Relaxed structures: amorphous Si85Sr15 oxynitride with 52% N

A learned potential made each cell by melting and quenching, and DFT then relaxed it at 0 K.

A cell of the glass, with its volume free (N32O30Si36Sr6), relaxed in r2SCAN+rVV10:
104
Lattice="11.1547 0 0 0 11.1547 0 0 0 11.1547" pbc="T T T"
O 9.614 1.564 0.577
Si 7.996 1.148 0.661
N 5.283 4.321 0.671
N 5.525 7.189 0.667
O 5.022 1.936 0.826
Si 6.272 5.729 0.884
O 9.714 9.049 1.446
Sr 2.913 9.718 1.433
O 0.728 2.47 1.573
Sr 6.985 9.176 1.593
O 9.761 6.47 1.696
O 9.726 3.825 1.795
Si 10.316 2.25 1.886
O 2.787 7.36 1.885
Si 4.718 3.199 1.951
N 0.967 5.133 2.032
N 7.551 0.792 2.189
N 3.111 3.236 2.248
N 7.161 5.527 2.26
Si 10.423 5.188 2.423
Si 1.562 3.546 2.543
Si 10.048 7.905 2.5
Si 1.702 6.617 2.74
O 0.461 7.735 2.914
N 10.053 1.557 3.416
N 5.552 3.238 3.403
Si 6.672 4.445 3.364
Si 8.456 0.79 3.582
O 2.712 10.553 3.671
O 9.12 7.937 3.875
O 8.803 10.391 3.92
N 10.405 5.299 4.133
N 1.04 3.308 4.189
O 6.677 8.768 4.2
N 2.058 5.972 4.36
Sr 3.515 2.004 4.738
O 4.304 7.239 4.652
Si 8.273 9.085 4.656
Si 10.895 2.303 4.795
N 7.532 4.644 4.757
Si 0.817 4.928 4.943
O 7.75 1.284 4.996
Si 5.386 8.353 5.135
Si 2.861 9.854 5.091
Si 9.211 4.714 5.154
O 4.483 9.678 5.359
Si 2.9 6.955 5.496
N 9.601 3.104 5.596
N 1.97 8.431 5.636
N 0.451 1.564 6.153
O 2.489 11.02 6.184
Si 8.396 2.058 6.292
Si 7.221 4.699 6.42
N 8.281 9.406 6.35
N 0.734 5.022 6.559
N 8.73 5.45 6.638
N 6.013 7.715 6.556
N 11.039 9.96 6.625
O 10.42 7.48 6.671
Si 0.596 8.413 6.715
Si 1.012 0.109 6.769
N 7.231 3.057 7.084
N 5.721 5.026 7.148
N 3.42 6.654 7.198
Si 9.443 10.418 7.209
N 9.289 0.991 7.341
O 4.455 2.341 7.26
Si 7.177 8.592 7.417
Si 5.127 6.593 7.55
Si 9.429 6.587 7.611
Si 5.686 3.391 7.735
Si 10.888 1.817 7.798
Si 0.338 4.724 8.112
O 1.227 7.969 8.225
N 8.112 7.398 8.327
N 0.77 0.52 8.409
N 6.469 9.762 8.498
Si 2.367 6.817 8.575
N 10.897 3.245 8.652
O 3.305 10.483 8.68
O 10.323 5.834 8.778
O 9.18 9.954 8.826
Si 4.24 1.865 8.916
O 1.644 5.377 9.003
N 5.551 7.062 9.149
O 5.319 0.696 9.303
Si 4.859 10.283 9.284
N 5.246 3.23 9.371
Si 2.102 0.288 9.493
Si 7.723 9.912 9.644
N 2.802 1.816 9.696
Si 7.171 7.093 9.755
O 3.113 7.201 9.981
Sr 9.252 4.054 10.395
Si 4.648 7.734 10.512
O 7.736 8.495 10.532
Sr 10.898 9.135 10.473
O 7.448 5.738 10.644
N 4.729 9.421 10.702
Sr 2.689 4.052 10.841
O 1.579 10.569 10.757
O 7.747 11.031 10.799
Si 5.806 2.957 10.945
O 7.386 2.48 10.988

A cell of the glass, with its volume free (N30O27Si33Sr6), relaxed in r2SCAN+rVV10:
96
Lattice="10.6703 0 0 0 10.6703 0 0 0 10.6703" pbc="T T T"
N 2.883 2.308 0.228
Si 8.128 8.991 0.224
Si 0.385 9.095 0.25
N 5.376 3.468 0.477
Si 1.662 1.16 0.711
Sr 5.682 6.186 0.677
N 0.445 7.539 0.836
N 1.741 10.057 0.809
Si 6.424 0.69 0.857
Si 6.987 3.321 0.907
N 9.529 9.821 0.881
Si 9.745 6.617 1.033
N 6.734 9.661 1.01
O 8.235 7.53 1.079
Si 4.276 2.469 1.234
O 4.846 0.908 1.282
O 7.374 4.732 1.665
N 7.253 1.865 1.817
Sr 2.695 7.293 2.078
N 1.499 1.252 2.411
N 9.901 5.488 2.368
Si 1.707 10.21 2.527
Si 6.567 9.012 2.567
Si 9.452 10.148 2.641
O 3.845 2.939 2.732
O 1.985 4.924 2.675
O 4.409 5.6 2.657
Si 8.337 5.025 2.957
N 5.122 8.42 2.997
N 9.59 1.13 3.101
Si 3.492 4.448 3.2
Si 8.126 1.96 3.3
N 0.259 9.475 3.347
Si 0.506 4.925 3.403
N 7.912 9.611 3.423
Si 0.425 1.746 3.644
O 8.479 3.511 3.563
N 2.712 9.642 3.797
O 0.449 3.338 3.875
N 7.733 6.177 3.98
Si 4.356 9.122 4.336
O 0.614 5.846 4.708
N 7.441 1.34 4.754
Si 1.219 9.841 4.808
O 3.459 4.264 4.885
O 0.935 0.821 4.963
N 5.478 10.234 5.018
Si 7.249 10.258 4.996
Sr 9.534 7.579 5.062
N 6.294 3.999 5.178
Si 7.282 5.383 5.355
O 3.804 8.184 5.601
Si 6.734 2.457 5.813
Si 4.739 3.82 5.814
O 8.656 4.767 6.047
N 8.061 9.376 6.135
N 5.03 2.163 6.207
N 1.171 8.999 6.277
Si 4.868 0.432 6.41
O 10.436 2.77 6.473
Sr 1.51 4.587 6.535
O 6.568 6.357 6.454
Si 2.906 9.011 6.727
N 3.352 10.619 6.863
Si 9.149 3.53 7.005
O 4.625 4.72 7.213
N 7.682 2.562 7.296
N 6.158 0.232 7.599
Sr 0.832 0.895 7.565
O 9.772 8.193 7.62
Si 8.566 9.302 7.716
Si 5.816 5.856 7.807
Si 0.766 8.146 8.032
O 8.937 0.268 8.136
N 2.557 8.177 8.163
Si 7.528 1.148 8.26
O 2.291 2.885 8.271
O 0.694 6.44 8.277
N 9.587 4.29 8.429
O 4.953 7.071 8.387
Sr 4.836 2.735 8.83
N 6.743 5.191 8.999
Si 6.135 9.989 9.074
Si 3.856 7.942 9.224
N 7.599 8.968 9.207
Si 10.636 5.345 9.266
O 0.458 9.254 9.285
O 4.709 9.364 9.445
Si 8.258 4.707 9.476
N 6.697 0.861 9.836
Si 1.76 3.011 9.777
O 1.182 4.507 10.017
O 0.67 1.761 10.17
O 8.041 3.312 10.336
N 9.368 5.796 10.281
O 3.624 7.249 10.629

A cell of the glass, with its volume free (N30O29Si34Sr6), relaxed in r2SCAN+rVV10:
99
Lattice="10.7864 0 0 0 10.7864 0 0 0 10.7864" pbc="T T T"
Si 6.37 1.311 0.374
Si 1.865 6.141 0.413
Si 9.248 1.539 0.462
Si 10.417 4.191 0.547
N 9.897 10.654 0.534
N 6.293 10.343 0.571
O 1.576 7.698 1.107
N 2.933 2.486 1.561
Si 6.077 3.97 1.584
O 2.33 5.29 1.707
N 7.259 5.269 1.705
N 6.313 2.23 1.935
Si 6.694 9.587 2.014
O 4.679 4.544 2.081
N 6.491 7.998 2.147
N 9.216 1.631 2.2
N 10.328 4.321 2.239
Si 9.587 10.729 2.217
Si 3.163 3.938 2.345
Si 7.346 6.697 2.61
O 8.232 9.902 2.624
O 9.023 6.731 2.909
O 5.652 10.501 3.029
Si 9.853 2.877 3.175
Sr 3.022 0.1 3.432
Si 6.063 1.291 3.352
Si 9.563 5.28 3.448
O 10.721 10.446 3.381
Sr 2.105 6.587 3.901
N 3.043 4.088 4.036
O 4.76 1.89 4.121
N 8.716 3.906 4.116
N 0.285 2.359 4.16
O 6.97 6.618 4.219
O 7.266 0.881 4.412
Si 0.125 0.8 4.632
N 5.994 4.245 4.59
Si 4.445 3.467 4.748
O 10.576 5.635 4.713
O 3.146 8.597 4.72
Sr 7.427 8.852 4.922
Si 6.13 5.788 5.32
O 1.49 0.398 5.39
Si 7.551 3.891 5.352
O 9.554 0.619 5.579
O 4.833 6.708 5.558
Si 7.99 0.969 5.869
O 0.991 7.331 5.996
Si 4.029 8.101 5.984
Sr 1.758 3.106 6.075
Si 10.46 6.495 6.146
O 9.084 7.382 6.248
O 5.091 9.379 6.174
N 7.389 2.497 6.38
N 4.23 3.27 6.388
N 7.389 5.294 6.446
O 7.707 10.442 6.846
O 5.381 0.957 6.862
Sr 1.256 9.404 6.941
Si 5.585 2.535 6.981
Si 8.274 6.416 7.538
N 3.342 7.866 7.473
Si 4.888 10.368 7.48
N 10.076 5.663 7.665
N 7.089 7.819 7.695
O 2.045 5.411 7.95
O 3.33 10.597 7.99
Si 7.51 9.436 8.18
O 5.906 3.155 8.431
O 0.575 3.366 8.405
Si 3.269 6.494 8.392
Sr 8.504 3.113 8.598
Si 0.607 5.032 8.65
N 4.862 5.776 8.593
N 10.529 0.803 8.695
N 5.943 10 8.755
Si 6.136 6.93 8.909
O 8.949 9.417 9.009
N 7.562 6.016 9.247
Si 0.641 2.006 9.426
Si 5.083 4.239 9.363
Si 2.592 10.637 9.486
N 1.19 9.514 9.652
Si 10.277 10.246 9.688
N 2.242 1.468 9.813
O 3.622 3.748 9.896
N 2.752 6.915 9.978
O 5.655 7.848 10.174
Si 5.327 9.449 10.27
N 7.818 1.682 10.408
N 0.653 5.238 10.399
O 4.867 1.561 10.494
Si 2.273 8.448 10.542
N 3.575 9.63 10.519
O 8.99 4.529 10.63
N 6.168 4.171 10.657
Si 7.528 5.192 10.743
Si 3.415 2.336 10.767
N 10.556 2.585 10.782

A cell of the glass, with its volume free (N30O27Si33Sr6), relaxed in r2SCAN+rVV10:
96
Lattice="10.8255 0 0 0 10.8255 0 0 0 10.8255" pbc="T T T"
Si 4.623 4.095 0.039
N 10.347 0.076 0.315
Si 8.694 0.185 0.421
N 4.254 2.539 0.398
Si 6.947 8.508 0.415
O 7.423 6.996 0.724
N 3.665 5.256 0.833
Sr 0.029 8.114 0.802
O 1.862 9.768 0.764
O 8.19 9.446 0.895
N 7.964 1.541 1.038
Si 0.923 0.152 1.279
N 1.595 1.774 1.303
Si 9.603 4.95 1.335
Si 6.818 5.575 1.293
O 5.685 9.027 1.304
N 8.026 4.485 1.61
N 10.149 3.342 1.656
Si 8.414 2.827 1.978
Si 2.924 5.523 2.261
Si 0.865 2.934 2.413
N 10.079 6.143 2.437
N 1.911 7.024 2.364
N 1.59 4.508 2.598
O 6.086 6.016 2.662
Si 5.465 9.618 2.835
O 5.869 0.385 2.855
O 0.59 10.637 2.878
Si 0.797 5.942 3.117
N 3.923 9.141 3.315
Si 3.021 7.669 3.508
N 7.708 2.66 3.588
N 3.751 6.067 3.652
Si 6.952 1.136 3.877
O 8.265 0.075 3.955
N 0.725 2.344 3.965
Si 9.488 6.53 4.045
Si 8.143 9.304 3.99
Si 5.351 5.778 4.146
N 9.209 8.149 4.074
N 6.517 8.952 4.071
Si 0.939 0.723 4.192
O 8.485 5.315 4.483
Si 7.465 3.994 4.729
O 2.456 0.269 4.75
N 0.296 6.251 4.751
N 5.864 4.4 4.909
N 2.274 8.308 4.913
Si 3.274 9.704 4.854
O 6.118 1.215 5.288
O 5.373 6.965 5.309
O 10.732 0.292 5.405
Si 5.813 8.47 5.59
Si 1.186 7.372 5.846
Sr 0.158 3.75 5.93
N 4.663 9.725 5.939
O 8.224 3.482 6.145
Si 5.327 0.432 6.52
N 0.015 8.487 6.48
Si 0.136 10.2 6.684
Sr 4.134 3.899 6.888
O 6.778 8.36 6.931
N 2.008 6.572 7.068
O 1.759 2.599 7.26
N 4.135 1.204 7.371
O 1.525 10.682 7.447
O 6.711 0.19 7.506
Si 7.837 3.227 7.705
N 9.516 10.113 7.726
Si 2.494 1.28 7.862
Si 9.891 8.426 7.921
O 8.751 1.862 8.001
Si 8.223 0.292 8.152
N 6.237 3.307 8.245
O 10.751 5.499 8.27
Si 7.017 7.589 8.346
O 6.251 6.167 8.411
Si 1.188 6.609 8.494
N 8.714 7.292 8.496
N 8.359 4.473 8.823
O 0.284 8.061 8.984
Si 6.633 4.718 9.125
Si 9.383 5.761 9.098
O 3.911 4.549 9.337
Sr 2.542 9.333 9.451
N 2.423 1.138 9.554
O 6.521 8.525 9.637
O 7.923 0.108 9.727
Sr 5.575 1.201 9.725
Sr 10.605 2.333 9.952
N 1.932 6.568 9.965
Si 2.634 5.138 10.26
O 1.777 3.717 10.407
N 6.139 4.789 10.748
O 9.826 5.727 10.692
Si 2.642 2.223 10.824

A cell of the glass, with its volume free (N30O27Si33Sr6), relaxed in r2SCAN+rVV10:
96
Lattice="10.6933 0 0 0 10.6933 0 0 0 10.6933" pbc="T T T"
Si 8.345 8.68 0.042
N 4.405 1.765 0.218
Si 9.965 2.454 0.341
N 5.244 7.048 0.261
O 7.531 5.554 0.382
O 5.62 4.038 0.536
Si 5.853 8.683 0.452
Si 2.812 9.156 0.459
N 9.74 9.464 0.516
O 9.043 3.773 0.572
Si 7.354 3.758 0.658
N 4.502 9.658 0.673
N 0.828 2.777 0.822
O 9.127 1.329 1.254
Si 6.523 6.562 1.27
N 7.274 8.098 1.372
Si 9.85 10.621 1.736
O 3.053 5.306 1.797
O 2.037 9.045 1.861
O 7.267 3.252 2.216
O 0.492 0.644 2.504
Si 0.765 2.355 2.488
O 5.836 5.913 2.562
Sr 4.673 1.896 2.714
Si 4.198 6.132 2.697
O 3.952 7.741 2.79
O 9.134 9.867 3.048
Sr 0.029 7.771 3.214
O 7.418 0.989 3.255
Si 8.248 2.491 3.295
N 2.194 2.835 3.318
Si 2.313 4.546 3.252
Si 3.029 9.07 3.273
N 0.824 5.31 3.439
N 9.95 2.955 3.473
O 3.732 10.491 3.458
Si 7.856 10.267 3.965
N 3.752 5.227 4.071
O 6.624 9.215 4.243
O 8.986 5.568 4.349
Si 10.321 4.524 4.352
N 1.917 8.81 4.521
O 7.619 3.024 4.698
O 9.277 8.118 5.092
Sr 1.864 0.701 5.158
O 8.366 0.061 5.437
Si 8.502 6.758 5.373
Si 3.873 6.103 5.511
N 4.34 7.811 5.55
Si 5.973 8.341 5.523
N 6.8 6.814 5.636
Si 2.596 8.156 5.921
N 0.016 4.55 6.116
N 2.309 6.433 6.066
Si 7.405 2.809 6.255
N 6.349 1.479 6.62
Si 7.377 0.069 6.728
N 4.729 5.261 6.699
O 3.475 1.373 6.768
O 7.076 4.291 6.777
Si 1.416 5.298 6.9
Si 6.345 5.709 6.896
O 8.936 6.464 6.945
N 6.446 9.344 6.885
O 0.315 0.669 7.288
N 8.723 2.485 7.255
N 2.074 8.931 7.32
Si 4.864 1.499 7.534
O 2.43 4.07 7.458
Si 9.901 5.272 7.533
Sr 10.248 8.644 7.481
Si 9.643 1.2 7.896
Si 3.961 4.405 7.928
O 8.528 10.646 7.938
N 0.593 5.918 8.244
N 4.701 3.001 8.493
Si 5.813 9.378 8.477
N 6.463 6.214 8.576
N 4.516 8.231 8.637
N 5.105 0.234 8.707
Si 2.872 8.837 8.747
N 8.858 4.754 8.8
Sr 1.849 1.838 8.893
Si 8.482 3.096 8.875
O 3.831 5.498 9.186
Si 4.959 6.713 9.328
N 9.84 2.079 9.373
Si 7.939 6.018 9.439
O 8.807 7.372 9.749
N 2.673 10.287 9.823
N 7.131 2.8 9.876
N 6.871 9.213 9.854
Si 5.391 2.857 10.094
O 2.391 7.885 10.146
Si 4.274 0.28 10.225
Sr 1.451 5.462 10.591

A cell of the glass, with its volume free (N32O30Si36Sr6), relaxed in r2SCAN+rVV10:
104
Lattice="11.2289 0 0 0 11.2289 0 0 0 11.2289" pbc="T T T"
N 9.665 3.023 0.014
N 6.741 11.071 0.017
Sr 10.914 7.342 0.067
O 6.906 3.166 0.171
O 9.025 5.634 0.352
Si 10.32 1.512 0.573
Si 5.699 4.212 0.603
N 4.353 1.624 0.785
O 2.786 5.623 0.831
Si 5.336 7.173 0.852
N 6.466 8.43 0.946
Si 8.281 2.884 0.992
N 6.322 5.733 0.961
N 0.666 9.591 0.973
Si 7.507 0.355 1.48
N 8.851 1.34 1.5
Sr 2.312 0.274 1.648
Si 7.894 5.566 1.592
O 0.224 1.695 1.68
Sr 1.403 3.753 1.725
O 5.157 3.711 2.111
N 4.132 7.451 2.142
O 8.205 4.034 2.18
O 6.561 1.404 2.288
Si 5.107 2.082 2.283
Si 2.741 6.447 2.257
N 1.108 7.135 2.374
Si 6.401 9.388 2.369
O 7.773 10.264 2.361
Si 0.845 8.868 2.464
N 4.927 10.129 2.485
O 7.938 6.589 2.814
Si 3.915 8.929 3.042
N 2.256 9.46 3.302
O 1.993 2.235 3.49
O 10.765 9.04 3.462
N 2.519 5.441 3.615
Sr 10.185 2.38 3.841
O 4.743 1.985 3.87
N 10.853 4.921 3.931
Si 0.935 6.074 3.852
O 6.699 8.61 3.916
Si 7.493 7.066 4.329
N 4.14 8.857 4.826
Si 1.876 1.431 4.858
Si 10.424 8.322 4.886
N 3.145 0.28 5.019
Sr 4.4 4.319 4.992
N 9.062 7.271 4.972
Si 2.742 9.859 4.958
N 0.338 0.643 5.128
O 5.849 10.986 5.099
Si 4.719 0.969 5.208
Si 10.18 5.889 5.186
N 0.34 7.036 5.219
Si 5.722 9.373 5.197
N 6.309 6.31 5.256
O 1.639 9.533 6.11
O 10.361 9.452 6.052
O 1.683 2.453 6.182
Si 0.304 10.569 6.335
N 4.881 1.939 6.552
N 6.454 8.78 6.6
O 10.23 2.591 6.728
N 9.748 5.229 6.677
Si 0.348 1.609 6.754
Si 6.258 7.026 6.799
N 0.322 0.27 7.712
Si 10.239 3.936 7.667
O 7.353 6.326 7.771
O 4.899 6.988 7.77
Si 4.926 1.009 7.947
Sr 1.107 7.554 7.865
O 6.273 0.015 7.963
Si 8.91 6.001 8.039
Si 6.874 9.741 7.975
O 3.651 11.144 8.055
O 8.483 9.75 8.193
O 0.507 3.818 8.313
N 9.743 7.227 8.74
N 9.189 4.501 8.942
O 3.311 8.745 8.927
Si 4.758 7.903 9.143
Si 9.478 8.838 9.153
N 2.328 5.633 9.325
N 6.171 8.896 9.342
Si 3.197 10.335 9.376
N 11.077 9.173 9.545
N 4.844 1.648 9.569
Si 1.402 4.252 9.632
O 1.877 10.826 10.155
Si 3.786 2.674 10.515
N 2.135 2.961 10.453
Si 9.782 4.518 10.523
Si 3.488 5.629 10.517
N 4.528 7.005 10.572
O 8.591 8.995 10.616
Si 0.394 10.275 10.644
O 4.267 10.453 10.62
O 10.644 0.374 10.742
N 4.525 4.23 10.653
O 0.151 4.899 10.665
Si 7 9.334 10.805
Si 5.19 0.548 10.87
